Relaxed point defects in Mg3BN3 (P63/mmc)

Each is one defect in a periodic cell, named by the atoms that it adds and removes. Nearby atoms may have rearranged, and its site needn't be the most stable one. Unless it was free, the lattice is the bulk crystal's, which may come from another functional.

Mg in place of one N atom (B18Mg55N53, charge +2, atomic moments summing to 0.4 μB), relaxed in r2SCAN:
126
Lattice="10.6046 0 0 5.3023 9.1839 0 0 0 16.0049" pbc="T T T"
B 10.595 0.608 0.043
B 5.301 3.063 0.117
B 10.605 6.158 0.132
Mg 5.319 7.616 0.765
N 3.601 0.068 1.246
N 7.02 0.073 1.245
N 3.678 6.312 1.19
N 6.953 6.304 1.194
N 1.843 3.163 1.286
N 8.774 3.165 1.288
N 5.308 3.1 1.459
N 10.613 6.214 1.477
Mg 10.61 2.198 1.856
Mg 3.513 2.044 1.997
Mg 7.104 2.047 1.997
Mg 8.791 5.113 1.972
Mg 12.435 5.114 1.971
Mg 10.614 8.343 2.009
Mg 5.312 5.09 2.066
Mg 7.599 8.051 2.203
Mg 13.638 8.063 2.196
Mg 10.613 6.175 3.83
N 10.613 2.032 3.914
Mg 5.308 3.068 3.935
Mg 5.314 9.16 3.885
N 3.538 2.089 4.037
N 7.08 2.089 4.037
Mg 8.85 3.087 4.036
Mg 12.372 3.088 4.035
N 8.841 5.152 3.99
N 12.388 5.152 3.989
N 10.613 8.213 4.036
N 5.311 5.117 4.065
N 7.116 8.184 4.095
N 14.115 8.188 4.091
Mg 3.576 0.087 4.312
Mg 7.043 0.087 4.309
Mg 3.557 6.128 4.262
Mg 7.064 6.125 4.266
Mg 10.611 2.001 5.994
Mg 8.932 5.127 6.041
Mg 12.294 5.128 6.04
Mg 3.56 2.158 6.078
Mg 7.057 2.158 6.078
Mg 5.308 5.046 6.107
Mg 10.612 8.091 6.088
Mg 7.026 8.218 6.124
Mg 14.198 8.22 6.121
N 3.551 0.045 6.586
N 7.068 0.045 6.584
N 8.881 3.086 6.596
N 12.34 3.087 6.595
N 7.093 6.126 6.585
N 14.13 6.128 6.583
N 10.612 0.033 6.785
N 5.308 3.085 6.79
N 10.613 6.13 6.783
B 3.542 0.017 7.928
B 7.063 0.017 7.926
B 8.869 3.051 7.938
B 12.339 3.051 7.937
B 7.09 6.097 7.928
B 14.118 6.098 7.927
B 10.604 0.014 8.127
B 5.302 3.049 8.131
B 10.605 6.101 8.124
N 1.75 3.016 9.274
N 8.839 3.017 9.274
N 3.515 6.077 9.263
N 7.075 6.078 9.264
N 8.828 9.159 9.264
N 12.366 9.16 9.262
N 5.295 3.02 9.465
N 10.597 6.084 9.458
N 5.295 9.155 9.463
Mg 3.462 4.058 9.948
Mg 7.127 4.059 9.948
Mg 5.294 7.034 9.913
Mg 8.785 7.15 9.944
Mg 12.409 7.151 9.943
Mg 5.295 0.919 9.961
Mg 1.82 1.022 9.969
Mg 8.768 1.023 9.969
Mg 10.597 3.978 9.967
Mg 5.295 3.021 11.789
Mg 10.597 6.079 11.792
Mg 5.293 9.135 11.761
N 5.291 7.083 11.929
N 1.744 0.968 12.016
N 5.293 0.982 11.989
N 8.84 0.97 12.016
N 3.519 4.025 11.975
N 7.066 4.027 11.975
N 10.596 4.046 12.003
Mg 3.504 6.064 12.011
Mg 7.083 6.066 12.012
N 8.833 7.104 11.972
N 12.357 7.104 11.971
Mg 1.747 3.019 12.079
Mg 8.841 3.021 12.078
Mg 8.831 9.143 12.078
Mg 12.362 9.143 12.078
Mg 5.29 7.106 13.893
Mg 1.749 0.968 14.04
Mg 8.838 0.968 14.04
Mg 5.293 1.051 14.012
Mg 3.581 3.977 13.996
Mg 7.007 3.977 13.996
Mg 10.596 4.103 14.038
Mg 8.908 7.073 13.988
Mg 12.283 7.072 13.988
N 3.514 6.06 14.536
N 7.069 6.062 14.537
N 1.769 3.021 14.61
N 8.819 3.021 14.612
N 8.828 9.131 14.579
N 12.363 9.131 14.578
N 5.294 3.023 14.785
N 10.596 6.09 14.802
N 5.291 8.917 15.041
B 3.557 0 15.912
B 7.045 0.003 15.911
B 1.796 3.074 15.95
B 7.078 6.125 15.858
B 14.138 6.134 15.856
B 8.807 3.075 15.952

B in place of one N atom (B19Mg54N53, charge -1, atomic moments summing to 0.5 μB), loosely relaxed in r2SCAN:
126
Lattice="10.6046 0 0 5.3023 9.1839 0 0 0 16.0049" pbc="T T T"
B 7.06 0.001 0.004
B 5.295 3.055 0.014
B 8.819 3.089 0.01
B 12.374 3.08 0.018
B 3.531 6.108 0.004
B 7.082 6.091 0.005
B 8.849 9.176 0.019
B 0.018 0.02 1.216
N 8.781 3.135 1.345
N 7.103 6.035 1.34
N 10.604 6.122 1.332
N 14.111 6.078 1.342
N 12.33 9.176 1.342
N 5.286 3.047 1.353
N 12.381 3.11 1.356
N 8.872 9.165 1.358
Mg 10.553 2.136 1.937
Mg 7.111 8.063 1.94
Mg 3.507 2.027 1.958
Mg 7.08 2.037 1.964
Mg 5.304 5.107 1.963
Mg 8.847 5.11 1.991
Mg 12.363 5.115 1.983
Mg 10.61 8.149 1.98
Mg 14.082 8.116 1.961
Mg 0.007 0.009 3.769
Mg 7.07 0.001 4.005
N 3.529 2.039 4
N 7.061 2.045 4.009
N 10.597 2.08 4.002
Mg 5.292 3.053 3.97
Mg 8.828 3.066 4.011
Mg 12.365 3.062 3.983
N 5.301 5.089 4.01
N 8.838 5.106 4.031
N 12.372 5.106 4.022
Mg 3.538 6.119 4.01
Mg 7.065 6.113 4.016
N 7.094 8.141 4
N 10.606 8.163 4.019
N 14.121 8.15 4.002
Mg 8.832 9.178 3.978
Mg 10.603 6.123 4.075
Mg 3.526 2.033 6.036
Mg 7.061 2.039 6.045
Mg 10.604 2.009 6.017
Mg 5.296 5.093 6.045
Mg 7.039 8.181 6.016
Mg 14.177 8.185 6.017
Mg 8.835 5.099 6.061
Mg 12.381 5.089 6.054
Mg 10.597 8.182 6.051
N 0.002 0.002 6.692
N 3.524 0 6.681
N 1.765 3.053 6.679
N 5.293 3.054 6.676
N 8.829 3.055 6.67
N 3.537 6.126 6.664
N 7.06 6.119 6.664
N 10.609 6.127 6.658
N 12.376 9.183 6.665
B 0.003 0.002 8.026
B 1.765 3.059 8.018
B 5.298 3.058 8.014
B 8.836 3.059 8.009
B 7.068 6.123 8.004
B 10.61 6.128 7.997
B 14.14 6.129 8.004
B 8.833 9.181 8.019
B 12.378 9.18 8.004
N 7.078 6.124 9.345
N 10.61 6.127 9.337
N 14.136 6.129 9.345
N 12.375 9.178 9.345
N 0.003 0.002 9.363
N 5.304 3.062 9.355
N 8.842 3.068 9.35
N 12.372 3.069 9.359
N 8.843 9.178 9.36
Mg 1.755 1.013 9.977
Mg 5.311 1.019 9.974
Mg 8.851 1.013 9.981
Mg 3.539 4.089 9.974
Mg 7.07 4.084 9.975
Mg 10.603 4.093 9.975
Mg 8.844 7.135 9.976
Mg 12.371 7.141 9.981
Mg 5.305 7.158 9.982
Mg 3.539 0.002 11.99
Mg 7.077 0.003 12.008
N 1.793 1.036 11.99
N 5.306 1.017 12.013
N 8.82 1.035 11.995
Mg 1.772 3.066 11.988
Mg 5.303 3.06 12.006
Mg 8.836 3.064 11.995
N 3.537 4.084 12.013
N 7.068 4.082 12.014
N 10.605 4.084 12.013
Mg 3.54 6.126 12.006
Mg 7.071 6.122 11.998
N 5.305 7.118 11.997
N 8.841 7.143 12.015
N 12.371 7.142 12.019
Mg 10.607 6.124 12.059
Mg 0.005 0.002 12.164
Mg 1.812 1.05 14.027
Mg 8.826 1.05 14.043
Mg 5.319 7.122 14.047
Mg 5.303 1.017 14.054
Mg 3.533 4.084 14.055
Mg 7.074 4.082 14.056
Mg 10.607 4.066 14.056
Mg 8.826 7.154 14.056
Mg 12.389 7.152 14.06
N 0.014 0.01 14.34
N 3.547 0.004 14.682
N 7.073 0.008 14.668
N 1.777 3.072 14.681
N 5.304 3.062 14.677
N 8.836 3.074 14.672
N 3.543 6.121 14.668
N 7.079 6.115 14.668
N 10.609 6.125 14.656
B 0.032 0.021 15.684
B 10.606 6.123 15.997
